Relaxed structures: P63mc AlN(10-10) on Pmn21 Cu2MgSiS4(010)

6 cells of AlN(10-10) on 2 of Cu2MgSiS4(010), with [1-210] along [001]; the film is strained by +0.7% and −0.8% in the plane and +0.1% along its normal. The learned potential PET-MAD placed the film on the substrate, for up to three pairs of terminations. DFT then relaxed up to 6 Å on each side of the interface, with the rest of the substrate held and the rest of the film rigid, and the same atoms of each slab alone.

The interface (84 Al, 24 Cu, 12 Mg, 84 N, 48 S and 12 Si atoms), relaxed in r2SCAN+rVV10:
264
Lattice="6.1539 0 0 0 15.0136 0 0 0 50.4" pbc="T T F"
S 0.742 1.722 7.145
S 0.742 5.784 7.147
S 0.742 9.229 7.145
S 0.742 13.29 7.147
Cu 2.822 1.859 7.863
Cu 2.821 5.642 7.868
Cu 2.822 9.366 7.863
Cu 2.821 13.149 7.868
S 4.043 7.505 8.053
S 4.043 15.012 8.053
Si 0.052 0 8.181
Si 0.052 7.506 8.181
Mg 0.133 3.753 8.377
Mg 0.133 11.259 8.377
S 3.796 3.752 8.53
S 3.796 11.258 8.53
S 0.677 0.004 10.257
S 0.677 7.51 10.257
Mg 3.14 0.002 10.356
Mg 3.14 7.508 10.356
Si 3.122 3.755 10.568
Si 3.122 11.262 10.568
S 0.988 3.755 10.671
S 0.988 11.262 10.671
Cu 0.01 1.832 11.436
Cu 0.008 5.68 11.433
Cu 0.01 9.339 11.436
Cu 0.008 13.187 11.433
S 3.891 2.024 11.562
S 3.89 5.487 11.561
S 3.891 9.531 11.562
S 3.89 12.994 11.561
S 0.801 1.72 13.606
S 0.801 5.787 13.606
S 0.801 9.226 13.606
S 0.801 13.294 13.606
Cu 3.069 1.895 13.709
Cu 3.069 5.612 13.709
Cu 3.069 9.402 13.709
Cu 3.069 13.119 13.709
S 4.064 0 14.523
S 4.064 7.507 14.523
Si 0.047 0 14.63
Si 0.047 7.507 14.63
Mg 0.06 3.753 14.774
Mg 0.06 11.26 14.774
S 3.762 3.753 14.869
S 3.762 11.26 14.869
S 0.685 0 16.67
S 0.685 7.507 16.67
Mg 3.137 0 16.765
Mg 3.137 7.507 16.765
Si 3.124 3.753 16.909
Si 3.124 11.26 16.909
S 0.987 3.753 17.015
S 0.987 11.26 17.015
Cu 6.146 1.858 17.83
Cu 6.146 5.648 17.83
Cu 6.146 9.365 17.83
Cu 6.146 13.155 17.83
S 3.878 2.034 17.932
S 3.878 5.473 17.932
S 3.878 9.54 17.932
S 3.878 12.98 17.932
S 0.815 1.676 19.985
S 0.807 5.846 19.982
S 0.748 9.257 20.022
Cu 3.048 1.976 20.073
Cu 3.094 5.776 20.115
Cu 3.025 9.124 20.055
Cu 3.031 13.048 20.068
S 0.774 13.247 20.079
S 4.093 0.01 20.493
Mg 0.06 3.753 21.004
Si 0.01 7.542 21.041
S 3.673 11.097 21.03
Si 6.141 14.999 21.028
S 3.763 3.789 21.196
S 4.048 7.497 21.286
Mg 6.11 11.257 21.326
Mg 2.955 14.919 22.574
S 0.625 0.12 23.117
S 0.844 7.531 23.051
Si 3.181 11.439 23.062
Si 3.122 3.541 23.214
S 0.997 3.749 23.281
S 1.085 11.166 23.531
S 4.158 13.182 23.574
Cu 6.047 5.643 23.703
S 3.869 1.675 23.924
Mg 3.16 7.723 24.09
S 3.914 5.293 24.203
S 4.09 9.957 24.304
Cu 0.009 2.049 24.408
Cu 0.187 13.437 24.526
Cu 0.136 9.081 24.581
N 3.278 7.654 26.239
N 0.2 7.822 26.228
N 0.181 2.672 26.337
Al 3.296 1.067 26.404
Al 3.313 5.814 26.433
Al 0.228 10.94 26.44
Al 3.344 10.926 26.414
N 3.277 12.691 26.443
N 0.199 12.769 26.359
Al 0.202 0.861 26.517
N 3.265 2.854 26.491
Al 0.193 6.006 26.462
Al 1.773 8.344 27.123
Al 4.794 8.35 27.142
N 4.779 0.244 27.2
N 1.791 0.25 27.177
Al 1.702 3.35 27.182
Al 4.828 3.355 27.203
N 1.707 5.268 27.179
N 1.779 10.228 27.175
Al 1.78 13.35 27.168
Al 4.777 13.349 27.179
N 4.874 5.268 27.257
N 4.861 10.234 27.256
Al 1.754 0.88 29.01
Al 4.813 0.876 29.02
N 1.717 2.776 29.013
N 4.835 2.77 29.023
Al 1.742 5.875 29.015
Al 4.83 5.878 29.044
N 1.747 7.767 28.957
N 4.821 7.766 28.97
Al 1.761 10.887 29.001
Al 4.834 10.89 29.031
N 1.734 12.778 29.009
N 4.832 12.78 29.018
N 0.209 0.268 29.889
N 3.28 0.266 29.903
Al 0.202 3.365 29.915
Al 3.277 3.356 29.886
N 0.214 5.274 29.912
N 3.279 5.268 29.895
Al 0.21 8.374 29.88
Al 3.284 8.369 29.885
N 0.225 10.269 29.902
N 3.289 10.267 29.901
Al 0.208 13.376 29.898
Al 3.282 13.369 29.89
Al 0.208 0.869 31.691
Al 3.285 0.869 31.691
N 0.207 2.77 31.688
N 3.284 2.77 31.688
Al 0.208 5.873 31.691
Al 3.285 5.873 31.691
N 0.207 7.774 31.688
N 3.284 7.774 31.688
Al 0.208 10.878 31.691
Al 3.285 10.878 31.691
N 0.207 12.779 31.688
N 3.284 12.779 31.688
N 1.746 0.267 32.594
N 4.823 0.267 32.594
Al 1.745 3.37 32.591
Al 4.822 3.37 32.591
N 1.746 5.271 32.594
N 4.823 5.271 32.594
Al 1.745 8.375 32.591
Al 4.822 8.375 32.591
N 1.746 10.276 32.594
N 4.823 10.276 32.594
Al 1.745 13.38 32.591
Al 4.822 13.38 32.591
Al 1.746 0.869 34.38
Al 4.823 0.869 34.38
N 1.746 2.77 34.377
N 4.823 2.77 34.377
Al 1.746 5.873 34.38
Al 4.823 5.873 34.38
N 1.746 7.774 34.377
N 4.823 7.774 34.377
Al 1.746 10.878 34.38
Al 4.823 10.878 34.38
N 1.746 12.779 34.377
N 4.823 12.779 34.377
N 0.208 0.267 35.283
N 3.285 0.267 35.283
Al 0.207 3.37 35.28
Al 3.284 3.37 35.28
N 0.208 5.271 35.283
N 3.285 5.271 35.283
Al 0.207 8.375 35.28
Al 3.284 8.375 35.28
N 0.208 10.276 35.283
N 3.285 10.276 35.283
Al 0.207 13.38 35.28
Al 3.284 13.38 35.28
Al 0.208 0.869 37.07
Al 3.285 0.869 37.07
N 0.207 2.77 37.067
N 3.284 2.77 37.067
Al 0.208 5.873 37.07
Al 3.285 5.873 37.07
N 0.207 7.774 37.067
N 3.284 7.774 37.067
Al 0.208 10.878 37.07
Al 3.285 10.878 37.07
N 0.207 12.779 37.067
N 3.284 12.779 37.067
N 1.746 0.267 37.972
N 4.823 0.267 37.972
Al 1.745 3.37 37.969
Al 4.822 3.37 37.969
N 1.746 5.271 37.972
N 4.823 5.271 37.972
Al 1.745 8.375 37.969
Al 4.822 8.375 37.969
N 1.746 10.276 37.972
N 4.823 10.276 37.972
Al 1.745 13.38 37.969
Al 4.822 13.38 37.969
Al 1.746 0.856 39.765
Al 4.823 0.856 39.765
N 1.745 2.762 39.76
N 4.822 2.762 39.76
Al 1.746 5.861 39.765
Al 4.823 5.861 39.765
N 1.745 7.766 39.76
N 4.822 7.766 39.76
Al 1.746 10.865 39.765
Al 4.823 10.865 39.765
N 1.745 12.771 39.76
N 4.822 12.771 39.76
Al 0.207 3.384 40.615
Al 3.284 3.384 40.615
Al 0.207 8.389 40.615
Al 3.284 8.389 40.615
Al 0.207 13.393 40.615
Al 3.284 13.393 40.615
N 0.207 0.267 40.654
N 3.284 0.267 40.654
N 0.207 5.271 40.654
N 3.284 5.271 40.654
N 0.207 10.276 40.654
N 3.284 10.276 40.654
Al 0.207 0.839 42.522
Al 3.284 0.839 42.522
N 0.207 2.741 42.459
N 3.284 2.741 42.459
Al 0.207 5.844 42.522
Al 3.284 5.844 42.522
N 0.207 7.746 42.459
N 3.284 7.746 42.459
Al 0.207 10.848 42.522
Al 3.284 10.848 42.522
N 0.207 12.75 42.459
N 3.284 12.75 42.459
Al 1.744 3.498 43.097
Al 4.821 3.498 43.097
Al 1.744 8.502 43.097
Al 4.821 8.502 43.097
Al 1.744 13.507 43.097
Al 4.821 13.507 43.097
N 1.744 0.241 43.294
N 4.821 0.241 43.294
N 1.744 5.245 43.294
N 4.821 5.245 43.294
N 1.744 10.25 43.294
N 4.821 10.25 43.294

The strained slab of P63mc AlN(10-10) alone (84 Al and 84 N atoms), relaxed in r2SCAN+rVV10:
168
Lattice="6.1539 0 0 0 15.0136 0 0 0 30.24" pbc="T T F"
N 0.211 2.738 6.643
N 3.288 2.738 6.643
N 0.211 7.743 6.643
N 3.288 7.743 6.643
N 0.211 12.747 6.644
N 3.288 12.748 6.643
Al 0.21 0.991 6.846
Al 3.287 0.991 6.846
Al 0.211 5.996 6.846
Al 3.287 5.996 6.846
Al 0.211 11 6.846
Al 3.288 11.001 6.845
Al 1.749 3.335 7.415
Al 4.826 3.335 7.415
Al 1.749 8.34 7.415
Al 4.826 8.34 7.415
Al 1.749 13.344 7.415
Al 4.826 13.344 7.415
N 1.749 0.233 7.49
N 4.826 0.233 7.49
N 1.749 5.238 7.49
N 4.826 5.238 7.49
N 1.749 10.242 7.49
N 4.826 10.242 7.49
Al 1.749 0.876 9.324
Al 4.826 0.876 9.324
N 1.749 2.764 9.288
N 4.826 2.764 9.288
Al 1.749 5.88 9.324
Al 4.826 5.88 9.324
N 1.749 7.769 9.288
N 4.826 7.769 9.288
Al 1.749 10.885 9.324
Al 4.826 10.885 9.324
N 1.749 12.773 9.288
N 4.826 12.773 9.288
N 0.211 0.257 10.19
N 3.288 0.257 10.19
Al 0.211 3.354 10.175
Al 3.288 3.354 10.176
N 0.211 5.262 10.19
N 3.288 5.262 10.19
Al 0.211 8.358 10.175
Al 3.288 8.358 10.175
N 0.211 10.267 10.19
N 3.288 10.266 10.19
Al 0.211 13.363 10.175
Al 3.288 13.363 10.175
Al 0.211 0.864 11.98
Al 3.288 0.864 11.98
N 0.211 2.765 11.977
N 3.288 2.765 11.977
Al 0.211 5.869 11.98
Al 3.288 5.869 11.98
N 0.211 7.77 11.977
N 3.288 7.77 11.977
Al 0.211 10.873 11.98
Al 3.288 10.873 11.98
N 0.211 12.774 11.977
N 3.288 12.774 11.977
N 1.75 0.262 12.883
N 4.827 0.262 12.883
Al 1.749 3.366 12.88
Al 4.826 3.366 12.88
N 1.75 5.267 12.883
N 4.827 5.267 12.883
Al 1.749 8.37 12.88
Al 4.826 8.37 12.88
N 1.75 10.271 12.883
N 4.827 10.271 12.883
Al 1.749 13.375 12.88
Al 4.826 13.375 12.88
Al 1.75 0.864 14.67
Al 4.827 0.864 14.67
N 1.749 2.765 14.667
N 4.826 2.765 14.667
Al 1.75 5.869 14.67
Al 4.827 5.869 14.67
N 1.749 7.77 14.667
N 4.826 7.77 14.667
Al 1.75 10.873 14.67
Al 4.827 10.873 14.67
N 1.749 12.774 14.667
N 4.826 12.774 14.667
N 0.211 0.262 15.573
N 3.288 0.262 15.573
Al 0.211 3.366 15.57
Al 3.288 3.366 15.57
N 0.211 5.267 15.573
N 3.288 5.267 15.573
Al 0.211 8.37 15.57
Al 3.288 8.37 15.57
N 0.211 10.271 15.573
N 3.288 10.271 15.573
Al 0.211 13.375 15.57
Al 3.288 13.375 15.57
Al 0.211 0.864 17.359
Al 3.288 0.864 17.359
N 0.211 2.765 17.356
N 3.288 2.765 17.356
Al 0.211 5.869 17.359
Al 3.288 5.869 17.359
N 0.211 7.77 17.356
N 3.288 7.77 17.356
Al 0.211 10.873 17.359
Al 3.288 10.873 17.359
N 0.211 12.774 17.356
N 3.288 12.774 17.356
N 1.75 0.262 18.262
N 4.827 0.262 18.262
Al 1.749 3.366 18.259
Al 4.826 3.366 18.259
N 1.75 5.267 18.262
N 4.827 5.267 18.262
Al 1.749 8.37 18.259
Al 4.826 8.37 18.259
N 1.75 10.271 18.262
N 4.827 10.271 18.262
Al 1.749 13.375 18.259
Al 4.826 13.375 18.259
N 1.749 2.757 20.049
N 4.826 2.757 20.049
N 1.749 7.762 20.049
N 4.826 7.762 20.049
N 1.749 12.766 20.049
N 4.826 12.766 20.049
Al 1.749 0.851 20.055
Al 4.826 0.851 20.055
Al 1.749 5.856 20.055
Al 4.826 5.856 20.055
Al 1.749 10.86 20.055
Al 4.826 10.86 20.055
N 0.211 0.262 20.943
N 3.288 0.262 20.943
Al 0.21 3.38 20.905
Al 3.287 3.38 20.905
N 0.211 5.266 20.943
N 3.288 5.266 20.943
Al 0.21 8.384 20.905
Al 3.287 8.384 20.905
N 0.211 10.271 20.943
N 3.288 10.271 20.943
Al 0.21 13.389 20.905
Al 3.287 13.389 20.905
N 0.21 2.737 22.749
N 3.287 2.737 22.749
N 0.21 7.741 22.749
N 3.287 7.741 22.749
N 0.21 12.746 22.749
N 3.287 12.746 22.749
Al 0.21 0.835 22.812
Al 3.287 0.835 22.812
Al 0.21 5.839 22.812
Al 3.287 5.839 22.812
Al 0.21 10.844 22.812
Al 3.287 10.844 22.812
Al 1.748 3.493 23.387
Al 4.825 3.493 23.387
Al 1.748 8.498 23.387
Al 4.825 8.498 23.387
Al 1.748 13.502 23.387
Al 4.825 13.502 23.387
N 1.748 0.236 23.584
N 4.825 0.236 23.584
N 1.748 5.241 23.584
N 4.825 5.241 23.584
N 1.748 10.245 23.584
N 4.825 10.245 23.584
